Relaxed point defects in Sn5ZrCdO13 (C2/m)

Each is one defect in a periodic cell, named by the atoms that it adds and removes. Nearby atoms may have rearranged, and its site needn't be the most stable one. Unless it was free, the lattice is the bulk crystal's, which may come from another functional.

One interstitial Cd atom (Cd9O104Sn40Zr8, charge +2), loosely relaxed in r2SCAN:
161
Lattice="-0.5728 -6.4391 6.7519 0.5728 -6.4391 -6.7519 23.0622 -1.6098 -0.3953" pbc="T T T"
O 13.077 -7.928 -5.957
Sn 15.116 -8.039 -5.927
O 17.149 -8.04 -5.904
O 19.74 -8.042 -5.65
Sn 21.802 -8.047 -5.57
O 0.793 -6.437 -5.084
Sn 2.087 -8.041 -4.981
O 3.396 -6.434 -4.865
Sn 5.446 -6.44 -4.773
O 7.528 -6.457 -4.68
O 15.009 -9.656 -4.643
Zr 8.897 -8.022 -4.566
O 15.129 -6.457 -4.596
O 10.246 -6.397 -4.478
Zr 8.786 -4.834 -4.522
O 21.706 -9.657 -4.26
Cd 12.442 -6.598 -4.299
O 21.726 -6.44 -4.254
O 18.234 -9.66 -3.706
O 18.218 -6.441 -3.695
O 5.339 -8.039 -3.453
O 5.42 -4.833 -3.453
O 1.916 -8.045 -2.912
O 1.905 -4.831 -2.908
O 13.376 -11.264 -2.789
O 13.453 -7.942 -2.776
O 13.576 -4.826 -2.744
Zr 14.739 -9.684 -2.597
O 16.068 -11.263 -2.458
O 8.591 -8.019 -2.522
Zr 15.036 -6.45 -2.509
O 8.661 -4.831 -2.477
Zr 15.033 -3.199 -2.511
Sn 18.167 -11.263 -2.383
O 16.142 -8.141 -2.426
Sn 18.221 -8.063 -2.378
O 16.226 -4.824 -2.414
Sn 18.279 -4.824 -2.378
O 20.22 -11.263 -2.312
O 20.248 -8.036 -2.302
O 20.28 -4.828 -2.297
Sn 21.526 -9.659 -2.192
Sn 21.576 -6.443 -2.187
O 22.818 -11.262 -2.087
O 22.836 -8.062 -2.086
O 22.847 -4.823 -2.085
Sn 1.804 -9.658 -1.601
Sn 1.825 -6.439 -1.595
Cd 11.795 -4.833 -1.574
Sn 1.833 -3.223 -1.594
O 3.861 -9.664 -1.527
O 3.882 -6.415 -1.471
O 3.886 -3.25 -1.47
Sn 5.135 -11.269 -1.401
Sn 5.131 -8.04 -1.395
Sn 5.199 -4.835 -1.389
Sn 5.136 -1.624 -1.392
O 10.471 -9.822 -1.335
O 6.432 -9.647 -1.266
Sn 8.448 -9.642 -1.271
Cd 11.859 -8.247 -1.321
O 6.489 -6.458 -1.277
O 6.49 -3.211 -1.276
Sn 8.539 -6.45 -1.194
Sn 8.54 -3.212 -1.193
O 18.108 -12.86 -1.069
O 18.108 -9.666 -1.068
O 18.071 -6.443 -1.08
O 18.074 -3.206 -1.08
O 10.568 -6.497 -1.017
O 10.569 -3.167 -1.017
O 14.454 -12.859 -0.515
O 14.451 -9.676 -0.517
O 14.564 -6.459 -0.507
O 14.562 -3.196 -0.506
O 1.738 -11.266 -0.289
O 1.742 -8.051 -0.286
O 1.72 -4.832 -0.283
O 1.74 -1.608 -0.288
O 21.296 -12.875 -0.13
O 21.293 -9.661 -0.13
O 21.316 -6.439 -0.131
O 21.306 -3.216 -0.134
O 8.471 -11.274 0.092
O 8.522 -8.075 0.109
O 8.452 -4.831 0.121
O 8.523 -1.591 0.113
Cd 10.752 -11.28 0.258
O 12.514 -4.828 0.61
O 4.988 -11.272 0.667
O 4.917 -8.065 0.661
O 5.106 -4.833 0.701
O 4.919 -1.601 0.662
Sn 14.522 -11.267 0.834
O 16.566 -11.262 0.842
O 12.505 -8.163 0.795
Sn 14.542 -8.057 0.822
O 16.576 -8.046 0.848
Sn 14.522 -4.829 0.817
O 16.564 -4.822 0.864
Sn 17.888 -12.87 0.991
Sn 17.888 -9.656 0.991
Sn 17.887 -6.433 0.985
Sn 17.891 -3.212 0.985
O 19.163 -11.264 1.134
O 19.164 -8.043 1.101
O 19.165 -4.825 1.07
Sn 21.229 -11.269 1.185
Sn 21.221 -8.051 1.182
Cd 11.242 -6.473 1.165
Sn 21.223 -4.826 1.181
Cd 11.244 -3.179 1.164
O 12.539 -11.266 1.27
O 0.22 -9.664 1.668
O 0.21 -6.454 1.673
O 0.211 -3.207 1.673
Sn 1.519 -11.27 1.774
Sn 1.514 -8.06 1.774
Sn 1.473 -4.831 1.771
O 2.822 -9.667 1.89
O 2.793 -6.426 1.875
O 2.794 -3.236 1.871
Sn 4.873 -9.665 1.978
O 6.875 -6.583 2.048
Sn 4.81 -6.469 1.977
Sn 4.812 -3.198 1.979
O 6.876 -3.082 2.048
O 6.956 -9.649 2.069
O 14.438 -6.44 2.109
Zr 7.878 -4.832 2.102
O 14.556 -9.638 2.154
Zr 8.324 -8.083 2.182
O 9.672 -9.707 2.275
Cd 11.868 -9.496 2.449
O 9.508 -6.319 2.389
O 9.511 -3.346 2.391
O 21.147 -9.659 2.498
O 21.139 -6.437 2.491
O 17.659 -6.426 3.046
O 17.647 -9.645 3.057
O 4.768 -8.066 3.3
O 4.861 -4.834 3.285
O 1.343 -8.052 3.842
O 1.317 -4.828 3.836
Cd 10.58 -4.832 3.86
O 12.881 -8.147 3.972
O 8.015 -8.088 4.226
Zr 14.167 -6.405 4.155
O 7.841 -4.834 4.185
O 15.569 -7.949 4.326
Sn 17.647 -8.024 4.375
O 19.674 -8.05 4.446
Sn 20.996 -9.647 4.563
Sn 20.953 -6.426 4.559
O 22.257 -8.031 4.665
Sn 1.241 -6.436 5.153
O 3.293 -6.439 5.226
Cd 11.288 -7.859 5.428
O 9.897 -6.287 5.41
O 5.861 -6.456 5.487
Sn 7.876 -6.469 5.481

One interstitial Zr atom (Cd8O104Sn40Zr9, charge +4), loosely relaxed in r2SCAN:
161
Lattice="-0.5728 -6.4391 6.7519 0.5728 -6.4391 -6.7519 23.0622 -1.6098 -0.3953" pbc="T T T"
Sn 15.11 -8.041 -5.917
O 17.131 -8.04 -5.889
O 13.059 -7.9 -5.917
O 19.729 -8.042 -5.663
Sn 21.795 -8.05 -5.58
O 0.788 -6.45 -5.095
Sn 2.079 -8.049 -4.992
O 3.381 -6.416 -4.888
Sn 5.387 -6.462 -4.795
O 10.268 -6.255 -4.734
O 14.967 -9.652 -4.636
Zr 8.948 -8.045 -4.592
O 7.498 -6.574 -4.646
O 15.031 -6.431 -4.593
Zr 8.44 -4.83 -4.519
O 21.697 -9.66 -4.273
O 21.726 -6.44 -4.269
Cd 12.508 -6.607 -4.223
O 18.226 -9.664 -3.709
O 18.187 -6.442 -3.695
O 5.329 -8.045 -3.469
O 5.577 -4.832 -3.487
O 1.956 -8.045 -2.919
O 1.919 -4.832 -2.923
O 13.326 -11.266 -2.754
O 13.511 -4.827 -2.832
O 13.429 -7.965 -2.713
Zr 14.733 -9.695 -2.588
O 16.051 -11.265 -2.46
O 8.76 -8.025 -2.525
Zr 15.06 -6.467 -2.485
O 8.724 -4.829 -2.511
Zr 15.047 -3.186 -2.488
Sn 18.175 -11.265 -2.386
O 16.131 -8.15 -2.447
Sn 18.238 -8.069 -2.383
O 16.204 -4.822 -2.416
Sn 18.286 -4.826 -2.379
O 20.219 -11.264 -2.312
O 20.254 -8.033 -2.31
O 20.28 -4.832 -2.303
Sn 21.531 -9.659 -2.205
Sn 21.589 -6.442 -2.201
O 22.822 -11.262 -2.103
O 22.845 -8.065 -2.102
O 22.855 -4.821 -2.1
Sn 1.798 -9.659 -1.613
Sn 1.831 -6.436 -1.609
Sn 1.837 -3.228 -1.609
O 3.867 -9.665 -1.5
O 3.914 -6.389 -1.501
Cd 11.829 -4.833 -1.526
O 3.916 -3.273 -1.5
Sn 5.121 -11.267 -1.418
Sn 5.12 -8.03 -1.415
Sn 5.245 -4.832 -1.406
Sn 5.121 -1.631 -1.413
O 6.433 -9.637 -1.327
Sn 8.417 -9.613 -1.278
Cd 11.851 -8.296 -1.275
O 6.538 -6.465 -1.321
O 6.537 -3.198 -1.318
Sn 8.579 -6.445 -1.195
Sn 8.578 -3.212 -1.195
O 18.079 -12.863 -1.074
O 18.082 -9.667 -1.074
O 18.022 -6.448 -1.091
O 18.033 -3.204 -1.089
O 10.45 -12.635 -0.998
O 10.453 -9.912 -0.998
O 10.597 -6.515 -0.998
O 10.597 -3.149 -0.998
O 14.439 -12.865 -0.502
O 14.435 -9.674 -0.504
O 14.535 -6.454 -0.508
O 14.529 -3.201 -0.507
O 1.741 -11.268 -0.298
O 1.772 -8.047 -0.297
O 1.745 -4.832 -0.295
O 1.77 -1.614 -0.298
O 21.302 -12.876 -0.14
O 21.291 -9.659 -0.141
O 21.32 -6.44 -0.143
O 21.303 -3.218 -0.145
O 8.346 -11.27 0.105
O 8.501 -8.063 0.1
O 8.488 -4.829 0.122
O 8.499 -1.597 0.101
Zr 10.505 -11.275 0.548
O 4.95 -8.051 0.644
O 12.525 -4.829 0.626
O 4.951 -1.613 0.644
O 5.135 -11.271 0.679
O 5.203 -4.833 0.698
Sn 14.521 -11.269 0.82
O 12.488 -8.191 0.833
Sn 14.537 -8.058 0.831
Sn 14.531 -4.829 0.832
O 16.55 -11.264 0.854
O 16.558 -8.052 0.862
O 16.555 -4.824 0.867
Sn 17.885 -12.871 0.989
O 12.41 -11.268 1.03
Sn 17.888 -9.656 0.989
Sn 17.887 -6.436 0.985
O 19.159 -4.828 1.05
Sn 17.89 -3.214 0.985
O 19.153 -11.266 1.123
O 19.157 -8.044 1.086
Sn 21.222 -11.267 1.173
Sn 21.224 -8.05 1.172
Cd 11.287 -6.464 1.207
Sn 21.224 -4.828 1.169
Cd 11.289 -3.191 1.206
O 0.216 -9.648 1.655
O 0.217 -6.448 1.667
O 0.217 -3.211 1.668
Sn 1.47 -11.268 1.758
Sn 1.506 -8.048 1.761
Sn 1.478 -4.829 1.761
O 2.813 -3.24 1.849
O 2.807 -9.683 1.867
O 2.812 -6.42 1.854
O 9.694 -9.854 2.018
Sn 4.814 -9.642 1.957
Sn 4.821 -6.464 1.966
Sn 4.822 -3.201 1.966
O 6.923 -9.529 2.105
O 6.923 -6.592 2.081
O 14.399 -6.446 2.115
Zr 7.901 -4.832 2.09
O 6.922 -3.073 2.081
O 14.458 -9.666 2.157
Zr 8.374 -8.059 2.158
O 9.554 -6.322 2.438
O 9.557 -3.344 2.437
O 21.139 -9.657 2.484
Cd 11.932 -9.489 2.52
O 21.132 -6.436 2.479
O 17.648 -6.427 3.043
O 17.623 -9.649 3.057
O 4.756 -8.058 3.284
O 4.91 -4.831 3.274
O 1.381 -8.054 3.834
O 1.35 -4.828 3.829
O 12.852 -8.125 4.03
Cd 10.555 -4.832 3.975
O 8.186 -8.074 4.226
Zr 14.162 -6.397 4.163
O 7.984 -4.83 4.214
O 15.555 -7.947 4.306
O 19.676 -8.052 4.443
Sn 17.66 -8.023 4.369
Sn 20.957 -6.426 4.547
Sn 20.999 -9.65 4.55
O 22.259 -8.035 4.65
Sn 1.233 -6.438 5.14
O 3.297 -6.434 5.253
O 5.858 -6.463 5.423
Cd 11.279 -7.81 5.475
Sn 7.84 -6.485 5.474

One interstitial Sn atom (Cd8O104Sn41Zr8, charge +4), loosely relaxed in r2SCAN:
161
Lattice="-0.5728 -6.4391 6.7519 0.5728 -6.4391 -6.7519 23.0622 -1.6098 -0.3953" pbc="T T T"
Sn 15.108 -8.039 -5.914
O 17.128 -8.037 -5.89
O 13.064 -7.917 -5.906
O 19.726 -8.037 -5.661
Sn 21.794 -8.048 -5.584
O 0.791 -6.447 -5.106
Sn 2.082 -8.046 -5
O 3.386 -6.416 -4.893
Sn 5.394 -6.458 -4.81
O 7.509 -6.565 -4.667
O 10.278 -6.237 -4.747
O 14.98 -9.655 -4.637
Zr 8.955 -8.044 -4.614
O 15.017 -6.417 -4.602
Zr 8.46 -4.831 -4.499
O 21.704 -9.658 -4.276
O 21.732 -6.438 -4.271
Cd 12.492 -6.602 -4.227
O 18.225 -9.664 -3.71
O 18.185 -6.441 -3.696
O 5.34 -8.042 -3.483
O 5.586 -4.831 -3.5
O 1.959 -8.044 -2.928
O 1.924 -4.832 -2.931
O 13.335 -11.266 -2.773
O 13.539 -4.827 -2.795
O 13.429 -7.964 -2.724
Zr 14.736 -9.692 -2.596
O 16.051 -11.266 -2.453
O 8.771 -8.015 -2.544
Zr 15.05 -6.461 -2.488
O 8.734 -4.831 -2.508
Zr 15.043 -3.191 -2.489
Sn 18.174 -11.265 -2.386
O 16.13 -8.147 -2.448
Sn 18.235 -8.068 -2.384
O 16.209 -4.823 -2.409
Sn 18.287 -4.827 -2.378
O 20.221 -11.264 -2.317
O 20.255 -8.033 -2.314
O 20.282 -4.831 -2.307
Sn 21.532 -9.659 -2.208
Sn 21.589 -6.443 -2.204
O 22.825 -11.262 -2.105
O 22.849 -8.065 -2.103
O 22.859 -4.822 -2.1
Sn 1.803 -9.659 -1.622
Sn 1.835 -6.436 -1.617
Sn 1.842 -3.228 -1.616
O 3.875 -9.663 -1.524
O 3.922 -6.387 -1.51
Cd 11.832 -4.832 -1.531
O 3.924 -3.273 -1.51
Sn 5.126 -11.266 -1.437
Sn 5.127 -8.029 -1.429
Sn 5.257 -4.83 -1.419
O 6.443 -9.637 -1.336
Sn 8.428 -9.611 -1.311
Cd 11.875 -8.302 -1.261
O 6.549 -6.466 -1.334
O 6.55 -3.195 -1.333
Sn 8.591 -6.447 -1.196
Sn 8.592 -3.212 -1.198
O 18.081 -12.863 -1.074
O 18.084 -9.667 -1.075
O 18.035 -6.45 -1.088
O 18.042 -3.203 -1.087
O 10.464 -12.632 -1.022
O 10.466 -9.914 -1.027
O 10.606 -6.518 -1.001
O 10.605 -3.145 -0.998
O 14.402 -12.862 -0.507
O 14.401 -9.676 -0.509
O 14.541 -6.46 -0.507
O 14.538 -3.196 -0.505
O 1.755 -11.267 -0.306
O 1.782 -8.047 -0.305
O 1.754 -4.832 -0.303
O 1.781 -1.613 -0.306
O 21.301 -12.875 -0.143
O 21.291 -9.659 -0.144
O 21.32 -6.44 -0.145
O 21.303 -3.217 -0.148
O 8.373 -11.27 0.09
O 8.508 -8.074 0.082
O 8.491 -4.83 0.115
O 8.507 -1.59 0.083
Sn 10.428 -11.27 0.505
O 4.954 -8.053 0.629
O 12.533 -4.829 0.619
O 4.956 -1.61 0.629
O 5.12 -11.271 0.657
O 5.227 -4.832 0.689
Sn 14.475 -11.268 0.809
O 16.525 -11.264 0.845
O 12.491 -8.177 0.842
Sn 14.535 -8.059 0.833
Sn 14.537 -4.83 0.827
O 16.555 -8.055 0.862
O 16.56 -4.825 0.864
Sn 17.872 -12.866 0.988
Sn 17.875 -9.662 0.988
Sn 17.889 -6.438 0.986
Sn 17.892 -3.213 0.985
O 12.308 -11.266 1.107
O 19.147 -11.266 1.124
O 19.154 -8.05 1.09
O 19.161 -4.827 1.054
Sn 21.22 -11.266 1.17
Sn 21.222 -8.05 1.169
Cd 11.291 -6.457 1.208
Sn 21.225 -4.827 1.166
Cd 11.294 -3.2 1.212
O 0.218 -9.648 1.645
Sn 1.476 -11.267 1.749
O 0.219 -6.448 1.658
O 0.221 -3.209 1.657
Sn 1.508 -8.049 1.752
O 2.817 -6.419 1.845
Sn 1.479 -4.828 1.752
O 2.818 -3.239 1.841
O 2.812 -9.681 1.862
Sn 4.821 -9.645 1.941
O 9.705 -9.869 2.009
Sn 4.824 -6.466 1.951
Sn 4.825 -3.197 1.95
O 14.442 -9.679 2.149
O 6.935 -9.538 2.085
Zr 8.381 -8.058 2.136
O 6.926 -6.603 2.063
O 14.409 -6.443 2.114
Zr 7.89 -4.833 2.076
O 6.926 -3.061 2.065
O 9.548 -6.318 2.425
O 9.548 -3.347 2.427
O 21.146 -9.658 2.482
Cd 11.918 -9.491 2.52
O 21.14 -6.437 2.476
O 17.648 -6.427 3.042
O 17.619 -9.65 3.057
O 4.768 -8.06 3.269
O 4.927 -4.831 3.257
O 1.385 -8.055 3.826
O 1.352 -4.829 3.82
O 12.853 -8.127 4.023
Cd 10.566 -4.835 3.968
O 8.197 -8.084 4.208
Zr 14.163 -6.401 4.156
O 7.965 -4.832 4.193
O 15.555 -7.948 4.305
O 19.678 -8.052 4.437
Sn 17.659 -8.023 4.368
Sn 21.001 -9.65 4.548
Sn 20.958 -6.426 4.544
O 22.263 -8.034 4.649
Sn 1.238 -6.438 5.131
O 3.306 -6.435 5.227
Sn 4.557 -8.069 5.322
O 5.869 -6.461 5.415
Sn 7.853 -6.49 5.447
Cd 11.305 -7.804 5.494

One interstitial Sn atom (Cd8O104Sn41Zr8, charge +2), loosely relaxed in r2SCAN:
161
Lattice="-0.5728 -6.4391 6.7519 0.5728 -6.4391 -6.7519 23.0622 -1.6098 -0.3953" pbc="T T T"
O 13.097 -8.076 -6.161
Sn 15.093 -8.075 -5.878
O 17.139 -8.067 -5.829
O 19.752 -8.084 -5.659
Sn 18.484 -6.467 -5.717
Cd 11.792 -6.459 -5.641
Sn 21.811 -8.067 -5.55
O 0.795 -6.444 -5.08
Sn 2.059 -8.065 -4.985
O 3.374 -6.467 -4.896
Sn 5.387 -6.423 -4.815
O 7.442 -6.315 -4.753
Zr 8.476 -8.05 -4.708
O 14.964 -9.7 -4.594
O 14.991 -6.477 -4.579
O 10.07 -6.546 -4.412
O 21.73 -9.677 -4.24
O 21.724 -6.461 -4.238
O 18.261 -9.678 -3.665
O 18.283 -6.484 -3.661
O 5.442 -8.059 -3.511
O 5.338 -4.823 -3.496
O 1.904 -8.061 -2.921
Cd 11.175 -8.054 -2.917
O 1.929 -4.837 -2.918
O 13.457 -11.392 -2.705
O 13.4 -8.083 -2.713
O 8.448 -8.054 -2.624
O 8.622 -4.761 -2.598
O 13.64 -4.793 -2.62
Zr 14.758 -9.662 -2.538
Zr 14.783 -6.517 -2.515
O 16.167 -11.195 -2.382
O 16.115 -8.116 -2.402
O 16.227 -4.989 -2.39
Zr 15.15 -3.278 -2.402
Sn 18.242 -11.269 -2.335
O 20.271 -11.292 -2.273
Sn 18.204 -8.081 -2.336
O 20.252 -8.074 -2.279
Sn 18.272 -4.887 -2.331
O 20.284 -4.84 -2.262
Sn 21.557 -9.674 -2.169
Sn 21.558 -6.469 -2.169
Sn 21.614 -3.246 -2.165
O 22.857 -11.273 -2.069
O 22.847 -8.067 -2.07
O 22.861 -4.867 -2.072
Sn 1.843 -9.668 -1.605
O 3.892 -9.664 -1.554
Sn 1.832 -6.451 -1.607
O 3.88 -6.452 -1.557
Sn 1.846 -3.23 -1.602
O 3.897 -3.197 -1.508
Sn 5.169 -11.284 -1.436
Sn 5.16 -8.053 -1.446
O 10.491 -6.55 -1.424
Sn 8.456 -6.396 -1.361
Cd 11.859 -4.944 -1.413
Sn 5.142 -4.821 -1.439
O 6.465 -9.673 -1.317
Sn 8.486 -9.675 -1.307
O 10.509 -9.454 -1.308
O 6.444 -6.42 -1.343
O 6.502 -3.233 -1.331
Cd 11.894 -11.029 -1.231
Sn 8.547 -3.222 -1.232
O 18.111 -12.886 -1.03
O 18.14 -9.673 -1.015
O 18.142 -6.49 -1.015
O 10.552 -3.26 -0.973
O 18.043 -3.254 -1.043
O 14.554 -12.849 -0.428
O 14.432 -9.691 -0.428
O 14.498 -6.527 -0.432
O 14.627 -3.27 -0.43
O 1.762 -11.279 -0.292
O 1.762 -8.059 -0.293
O 1.767 -4.843 -0.292
O 1.742 -1.623 -0.29
O 21.32 -12.895 -0.113
O 21.314 -9.676 -0.107
O 21.309 -6.463 -0.109
O 21.333 -3.24 -0.112
O 8.508 -11.273 0.029
O 8.448 -8.003 0.006
O 8.508 -4.861 0.047
O 8.449 -1.589 0.056
Cd 10.744 -7.891 0.233
O 4.926 -11.267 0.617
O 4.995 -8.052 0.623
O 4.924 -4.848 0.616
O 5.1 -1.617 0.654
O 12.498 -5.022 0.762
Sn 14.562 -11.293 0.918
O 16.593 -11.289 0.923
Sn 14.533 -8.087 0.912
O 16.576 -8.089 0.925
Sn 14.539 -4.882 0.872
O 16.578 -4.872 0.919
O 12.46 -11.106 0.981
Sn 17.918 -9.687 1.044
Sn 17.906 -6.471 1.038
Sn 17.888 -3.249 1.03
O 19.19 -11.296 1.147
O 19.178 -4.849 1.118
Sn 21.252 -11.287 1.206
O 19.185 -8.076 1.176
Sn 21.252 -8.068 1.208
Sn 21.238 -4.85 1.203
Cd 11.275 -3.301 1.161
O 12.492 -8.173 1.358
O 0.235 -9.67 1.667
O 0.238 -6.453 1.667
O 0.224 -3.249 1.669
Sn 1.521 -11.276 1.767
Sn 1.529 -8.06 1.769
Sn 1.531 -4.848 1.769
O 2.821 -9.665 1.868
Sn 4.855 -9.664 1.934
O 2.831 -6.457 1.874
Sn 4.875 -6.445 1.936
Sn 4.825 -3.253 1.934
O 2.808 -3.215 1.859
O 6.917 -9.674 2.02
O 9.594 -9.604 1.983
O 6.952 -6.409 2.025
O 6.892 -3.358 1.99
Zr 8.293 -11.238 2.093
Zr 8.178 -8.061 2.135
Zr 8.337 -4.859 2.119
O 14.507 -9.707 2.238
O 9.688 -6.502 2.188
O 14.5 -6.453 2.214
O 9.524 -3.097 2.345
Sn 11.818 -9.817 2.534
O 21.175 -9.679 2.521
O 21.162 -6.457 2.518
Cd 11.876 -6.265 2.496
O 17.672 -9.694 3.109
O 17.695 -6.449 3.102
O 4.848 -8.053 3.254
O 4.783 -4.846 3.258
O 1.342 -8.06 3.837
O 1.358 -4.842 3.836
O 13.133 -8.072 4.129
O 8.144 -8.06 4.199
O 8.072 -4.85 4.167
Zr 14.466 -6.456 4.318
Sn 17.754 -8.066 4.417
O 15.719 -8.037 4.366
O 19.742 -8.076 4.489
Sn 21.023 -6.447 4.586
O 22.299 -8.06 4.68
Cd 11.229 -8.086 5.115
Sn 1.282 -6.452 5.149
O 3.332 -6.466 5.246
Sn 4.64 -8.051 5.318
O 5.942 -6.437 5.4
Sn 7.998 -6.432 5.476
O 10.044 -6.377 5.675

One interstitial Sn atom (Cd8O104Sn41Zr8, charge +3, atomic moments summing to 0.8 μB), loosely relaxed in r2SCAN:
161
Lattice="-0.5728 -6.4391 6.7519 0.5728 -6.4391 -6.7519 23.0622 -1.6098 -0.3953" pbc="T T T"
O 13.095 -8.071 -6.157
Sn 15.094 -8.072 -5.924
O 17.132 -8.058 -5.87
O 19.745 -8.095 -5.691
Sn 18.496 -6.468 -5.744
Sn 21.817 -8.069 -5.557
Cd 11.801 -6.442 -5.612
O 0.801 -6.441 -5.074
Sn 2.059 -8.067 -4.978
Sn 2.113 -4.838 -4.975
O 3.385 -6.475 -4.88
Sn 5.398 -6.42 -4.782
Zr 8.436 -8.055 -4.672
O 7.467 -6.288 -4.716
O 14.989 -9.694 -4.638
O 14.988 -6.461 -4.636
O 10.088 -9.538 -4.375
O 10.086 -6.575 -4.372
O 21.723 -9.678 -4.247
O 21.708 -6.462 -4.245
O 18.222 -9.679 -3.691
O 18.264 -6.484 -3.691
O 5.474 -8.059 -3.48
O 5.363 -4.822 -3.463
O 1.903 -8.063 -2.914
Cd 11.151 -8.063 -2.91
O 1.935 -4.84 -2.907
O 13.389 -8.092 -2.771
O 13.544 -4.704 -2.782
O 13.434 -11.389 -2.747
Zr 14.757 -9.658 -2.589
O 8.442 -8.057 -2.588
Zr 14.74 -6.517 -2.587
O 8.615 -4.773 -2.551
Sn 18.239 -11.271 -2.36
O 16.141 -11.225 -2.418
O 16.074 -8.083 -2.442
Sn 18.189 -8.081 -2.368
O 16.187 -5.026 -2.428
Sn 18.265 -4.895 -2.364
Zr 15.253 -3.266 -2.428
O 20.264 -11.289 -2.29
O 20.236 -8.077 -2.294
O 20.271 -4.834 -2.274
Sn 21.554 -9.673 -2.174
Sn 21.55 -6.473 -2.173
Sn 21.62 -3.249 -2.167
O 22.852 -11.275 -2.071
O 22.841 -8.067 -2.072
O 22.856 -4.874 -2.074
Sn 1.842 -9.67 -1.595
Sn 1.832 -6.454 -1.597
Sn 1.848 -3.233 -1.591
O 3.895 -9.666 -1.54
O 3.886 -6.457 -1.541
O 3.902 -3.197 -1.471
Sn 5.164 -11.288 -1.405
Sn 5.162 -8.059 -1.414
O 10.487 -6.555 -1.402
Cd 11.858 -4.96 -1.397
Sn 5.144 -4.825 -1.406
Sn 5.22 -1.615 -1.4
O 6.466 -9.682 -1.275
Sn 8.48 -9.678 -1.273
O 10.502 -9.461 -1.301
O 6.448 -6.426 -1.29
Sn 8.454 -6.408 -1.316
O 6.504 -3.238 -1.291
Cd 11.871 -11.032 -1.249
Sn 8.542 -3.222 -1.201
O 18.113 -12.883 -1.054
O 17.936 -3.256 -1.092
O 18.095 -9.673 -1.047
O 18.124 -6.49 -1.047
O 10.559 -3.261 -0.992
O 14.502 -12.855 -0.491
O 14.428 -9.685 -0.481
O 14.446 -6.501 -0.504
O 14.609 -3.266 -0.5
O 1.768 -11.281 -0.284
O 1.765 -8.062 -0.284
O 1.769 -4.847 -0.282
O 1.734 -1.625 -0.282
O 21.308 -12.895 -0.117
O 21.304 -9.678 -0.112
O 21.296 -6.465 -0.114
O 21.331 -3.241 -0.118
O 8.558 -11.254 0.094
O 8.474 -8.03 0.069
O 8.529 -4.862 0.088
O 8.469 -1.596 0.106
Cd 10.738 -7.914 0.229
O 4.945 -11.266 0.651
O 5.015 -8.06 0.657
O 12.501 -4.98 0.749
O 4.938 -4.856 0.651
O 5.152 -1.616 0.696
Sn 14.542 -8.072 0.841
Sn 14.538 -4.869 0.825
Sn 14.567 -11.285 0.856
O 16.587 -11.291 0.881
O 16.57 -8.08 0.882
O 16.569 -4.878 0.881
O 12.464 -11.086 0.977
Sn 17.918 -9.685 1.018
Sn 17.919 -6.469 1.013
Sn 17.877 -3.248 1.003
O 19.185 -11.29 1.141
O 19.171 -4.84 1.084
Sn 21.26 -11.288 1.2
O 19.18 -8.081 1.165
Sn 21.26 -8.072 1.202
Sn 21.241 -4.851 1.196
Cd 11.243 -3.279 1.155
O 12.508 -8.155 1.309
O 0.245 -9.675 1.674
O 0.244 -6.462 1.673
O 0.226 -3.256 1.676
Sn 1.544 -8.068 1.779
Sn 1.535 -4.856 1.778
O 2.845 -9.667 1.888
O 2.842 -6.462 1.894
O 2.809 -3.217 1.873
Sn 4.897 -9.669 1.965
Sn 4.889 -6.454 1.968
O 6.886 -3.376 2.029
Sn 4.821 -3.258 1.966
O 7.002 -9.676 2.051
O 6.981 -6.442 2.07
Zr 8.345 -11.257 2.16
O 14.474 -9.698 2.201
O 9.803 -9.635 2.182
Zr 8.224 -8.043 2.201
O 9.696 -6.493 2.234
O 14.482 -6.451 2.161
Zr 8.329 -4.852 2.16
Cd 11.854 -6.235 2.447
Sn 12.002 -9.763 2.519
O 21.171 -9.681 2.516
O 21.147 -6.458 2.512
O 17.588 -9.691 3.085
O 17.688 -6.446 3.072
O 4.878 -8.063 3.287
O 4.793 -4.855 3.288
O 1.343 -8.064 3.848
O 1.36 -4.845 3.845
O 13.05 -8.167 3.998
O 8.069 -4.858 4.214
O 8.146 -8.05 4.251
O 15.692 -7.984 4.334
Zr 14.419 -6.438 4.254
Sn 17.745 -8.054 4.392
O 19.729 -8.087 4.478
Sn 21.015 -6.448 4.582
O 22.292 -8.057 4.678
Cd 11.221 -8.062 5.146
Sn 1.281 -6.454 5.16
O 3.335 -6.475 5.277
O 5.946 -6.434 5.451
Sn 7.993 -6.427 5.535
O 10.04 -6.37 5.72
